Relaxed structures from a DFT study of the reaction O-H* + In(NMe2)3 → O-In(NMe2)2* + HNMe2 (first ligand exchange) on hydroxylated bixbyite In2O3(111), with 3.4 bridging OH per nm²

They can include metastable forms and reference structures, such as a clean host or a free molecule. Learned potentials proposed many of the starting structures, and made any amorphous part.

A slab (C4H23In49N2O78), relaxed in r2SCAN+rVV10 with the first 49 atoms held:
156
Lattice="14.3236 0 0 -7.1618 12.4046 0 0 0 27.5" pbc="T T F"
H 4.276 0.312 6.001
H 11.913 3.546 6
H 5.291 8.563 6
H 0.086 6.326 6.257
H -1.729 9.163 6.256
H 1.632 9.319 6.257
O 4.125 0.157 6.938
O 12.12 3.493 6.937
O 5.232 8.755 6.94
O -0.043 6.332 7.211
O 1.694 9.202 7.21
O -1.659 9.272 7.21
O 3.449 5.996 7.622
O -3.696 6.416 7.621
O 0.241 12.394 7.621
O 8.838 3.029 7.812
O 5.363 3.233 7.812
O 7.277 6.14 7.812
O 10.528 0.13 7.859
O 2.008 3.218 7.858
O 8.942 9.052 7.859
In -1.904 5.331 8.169
In 3.492 8.091 8.17
In -1.595 11.385 8.169
In 3.666 1.933 8.328
In 7.031 1.986 8.265
In 10.812 2.209 8.328
In 9.084 5.096 8.264
In 5.364 5.319 8.264
In 7 8.26 8.328
In -0.003 8.269 8.389
In 1.7 5.216 8.525
In -3.497 8.32 8.525
In 1.79 11.269 8.525
In 0.347 2.245 8.673
In -5.394 10.978 8.673
In 5.04 11.583 8.672
O 1.87 0.644 8.817
O 12.826 1.298 8.816
O 6.782 10.46 8.818
O -0.257 4.351 9.133
O 3.517 10.007 9.134
O -3.268 10.448 9.133
O 5.279 0.783 9.196
O 11.002 4.181 9.196
O 5.198 7.437 9.195
O -1.653 7.294 9.305
O 1.667 7.327 9.305
O -0.021 10.185 9.306
O 7.272 2.261 10.347
O 5.422 4.94 10.346
O 8.715 5.204 10.326
O 10.534 1.846 10.516
O 7.463 8.229 10.515
O 3.48 2.363 10.57
O 1.951 4.87 10.728
O -3.899 8.266 10.673
O 1.948 11.64 10.688
O 0.283 2.025 10.839
O -5.556 11.129 10.837
O 5.255 11.637 10.829
In 2.043 0.861 11.138
In 5.394 1.318 11.227
In 12.518 1.339 11.178
In 10.499 4.044 11.21
In 5.604 7.084 11.183
In 6.887 10.196 11.173
In -0.021 4.134 11.314
In -3.568 10.311 11.282
In 3.575 10.332 11.311
In 7.138 4.145 11.387
In 1.777 6.926 11.437
In -2.053 7.386 11.45
In 8.742 1.2 11.454
In 8.916 6.988 11.456
In 0.264 10.491 11.453
In 3.816 4.218 11.572
O -0.273 6.264 11.781
O 1.891 9.004 11.786
O -1.592 9.511 11.761
O -3.276 12.361 11.901
O -1.94 3.381 11.971
O 5.203 9.031 11.96
O 6.844 0.052 12.122
O 10.845 5.933 12.127
O 3.778 6.443 12.082
O 8.87 3.331 12.37
O 7.03 6.063 12.354
O 5.54 3.094 12.468
O 12.58 0.888 13.267
O 1.626 0.984 13.266
O 7.192 10.523 13.301
O 9.109 0.824 13.441
O -3.85 10.129 13.435
O 0.269 3.969 13.482
O 9.054 7.526 13.46
O 3.588 10.668 13.457
O 3.311 4.208 13.711
O -1.839 7.606 13.798
O 0.364 10.204 13.777
O 1.541 6.952 13.914
In -1.748 9.659 13.949
In -0.342 6.029 13.95
In 2.109 9.124 13.966
In -3.702 12.22 14.018
In 5.394 9.484 14.117
In -1.711 3.014 14.173
In 3.686 6.245 14.199
In 7.313 0.005 14.307
In 14.286 0.02 14.257
In 1.844 2.854 14.327
In -3.649 6.348 14.328
In 10.819 0.175 14.446
In 8.964 2.961 14.44
In 7.375 6.377 14.421
In 8.771 9.346 14.492
In 5.307 3.267 14.626
O -1.999 5.05 14.767
O 5.554 5.402 14.797
O 3.811 8.236 14.809
O -1.787 11.569 14.785
O 3.804 1.696 14.861
O 7.087 2.113 14.896
O 8.981 5.067 14.884
O 10.835 2.256 15.039
O 6.942 8.36 15.052
O -5.441 11.437 15.341
O -0.401 1.781 15.412
O 5.409 11.398 15.386
O -4.075 8.141 15.688
O 1.911 11.847 15.668
H 0.265 2.188 16.045
H 5.509 11.336 16.342
H -5.114 11.735 16.265
O 1.668 2.957 16.38
H -4.148 8.027 16.64
H 1.867 12.003 16.615
In 3.314 1.904 16.928
N 4.904 3.337 16.991
H 3.432 4.849 17.015
H 5.102 5.43 17.229
H -2.518 11.48 17.159
H 6.517 2.032 17.369
H 6.913 3.744 17.506
C 4.399 4.63 17.477
N -4.357 12.389 17.624
C 6.136 2.995 17.709
H -3.653 10.453 18.047
C -3.265 11.478 17.957
H 0.964 0.664 18.38
H 4.251 4.617 18.566
C -5.396 12.376 18.649
H -5.829 11.369 18.728
H 5.976 2.967 18.795
H -2.774 11.723 18.91
H 2.137 0.241 19.648

A slab (C4H23In49N2O78), relaxed in r2SCAN+rVV10 with the first 49 atoms held:
156
Lattice="14.3236 0 0 -7.1618 12.4046 0 0 0 27.5" pbc="T T F"
H 4.276 0.312 6.001
H 11.913 3.546 6
H 5.291 8.563 6
H 0.086 6.326 6.257
H -1.729 9.163 6.256
H 1.632 9.319 6.257
O 4.125 0.157 6.938
O 12.12 3.493 6.937
O 5.232 8.755 6.94
O -0.043 6.332 7.211
O 1.694 9.202 7.21
O -1.659 9.272 7.21
O 3.449 5.996 7.622
O -3.696 6.416 7.621
O 0.241 12.394 7.621
O 8.838 3.029 7.812
O 5.363 3.233 7.812
O 7.277 6.14 7.812
O 10.528 0.13 7.859
O 2.008 3.218 7.858
O 8.942 9.052 7.859
In -1.904 5.331 8.169
In 3.492 8.091 8.17
In -1.595 11.385 8.169
In 3.666 1.933 8.328
In 7.031 1.986 8.265
In 10.812 2.209 8.328
In 9.084 5.096 8.264
In 5.364 5.319 8.264
In 7 8.26 8.328
In -0.003 8.269 8.389
In 1.7 5.216 8.525
In -3.497 8.32 8.525
In 1.79 11.269 8.525
In 0.347 2.245 8.673
In -5.394 10.978 8.673
In 5.04 11.583 8.672
O 1.87 0.644 8.817
O 12.826 1.298 8.816
O 6.782 10.46 8.818
O -0.257 4.351 9.133
O 3.517 10.007 9.134
O -3.268 10.448 9.133
O 5.279 0.783 9.196
O 11.002 4.181 9.196
O 5.198 7.437 9.195
O -1.653 7.294 9.305
O 1.667 7.327 9.305
O -0.021 10.185 9.306
O 7.326 2.243 10.331
O 5.453 4.941 10.328
O 8.729 5.187 10.34
O 3.464 2.353 10.528
O 7.457 8.2 10.519
O 10.548 1.831 10.554
O 1.947 4.901 10.69
O -3.904 8.269 10.687
O 1.946 11.652 10.704
O 0.303 2.035 10.841
O -5.551 11.143 10.828
O 5.251 11.646 10.848
In 12.557 1.347 11.149
In 6.895 10.186 11.134
In 2.041 0.868 11.186
In 5.375 1.319 11.182
In 10.504 4.028 11.211
In 5.58 7.064 11.201
In 0.01 4.157 11.307
In -3.586 10.333 11.305
In 3.545 10.324 11.329
In 7.164 4.118 11.368
In 8.762 1.184 11.523
In 3.814 4.232 11.465
In 1.8 6.949 11.467
In 8.915 6.974 11.462
In -2.051 7.388 11.457
In 0.264 10.474 11.46
O -0.27 6.267 11.79
O 1.862 9.023 11.821
O -1.618 9.531 11.759
O -1.914 3.391 11.929
O 5.196 9.047 11.907
O -3.277 12.393 11.959
O 6.844 0.083 12.057
O 10.864 5.907 12.13
O 3.78 6.433 12.135
O 5.592 3.048 12.383
O 8.888 3.26 12.394
O 7.005 6.017 12.379
O 7.28 10.438 13.245
O 1.595 0.943 13.332
O 12.705 0.954 13.28
O 0.285 3.963 13.485
O 3.314 4.087 13.466
O 9.062 7.446 13.463
O -3.885 10.182 13.472
O 3.504 10.664 13.474
O 9.051 0.748 13.639
O 1.53 7.004 13.847
O -1.84 7.627 13.799
O 0.297 10.316 13.758
In -1.795 9.692 13.942
In -0.31 6.055 13.97
In 5.46 9.412 14.023
In -1.653 3.08 14.088
In 2.058 9.125 14.079
In -3.759 12.334 14.116
In 7.089 0.089 14.171
In 3.532 6.082 14.325
In -3.643 6.323 14.33
In 7.113 12.308 14.276
In 10.972 0.194 14.37
In 1.876 2.925 14.467
In 8.95 2.93 14.477
In 5.183 3.19 14.452
In 7.303 6.265 14.455
In 8.782 9.258 14.463
O -1.962 5.074 14.794
O 3.913 8.171 14.78
O -1.882 11.621 14.797
O 6.997 2.131 14.887
O 10.915 2.311 14.939
O 8.969 5.02 14.897
O 5.473 5.238 14.905
O 3.647 1.839 15.034
O 6.965 8.263 15.035
O 5.441 11.238 15.281
O 0.005 1.921 15.403
O -5.494 11.366 15.414
O 2.192 4.78 15.705
O -4.06 8.109 15.695
N 1.935 9.484 16.342
H -0.135 1.956 16.356
H -5.471 11.45 16.373
H 0.965 11.361 16.409
O 3.088 12.215 16.421
H -0.121 9.954 16.546
H 2.37 4.725 16.648
H -4.196 7.969 16.637
In 3.973 10.276 16.635
H 2.578 7.506 16.704
H 0.819 7.716 16.726
C 0.861 10.359 16.821
H 10.621 0.544 16.923
C 1.777 8.179 17.003
H 7.154 9.726 17.435
H 5.778 7.657 17.653
H 0.883 10.46 17.914
H 6.47 11.268 17.994
H 1.785 8.282 18.096
N 5.155 9.637 18.193
C 6.497 10.193 18.189
C 5.21 8.201 18.425
H 4.206 7.777 18.47
H 6.959 10.038 19.175
H 5.692 8.006 19.393
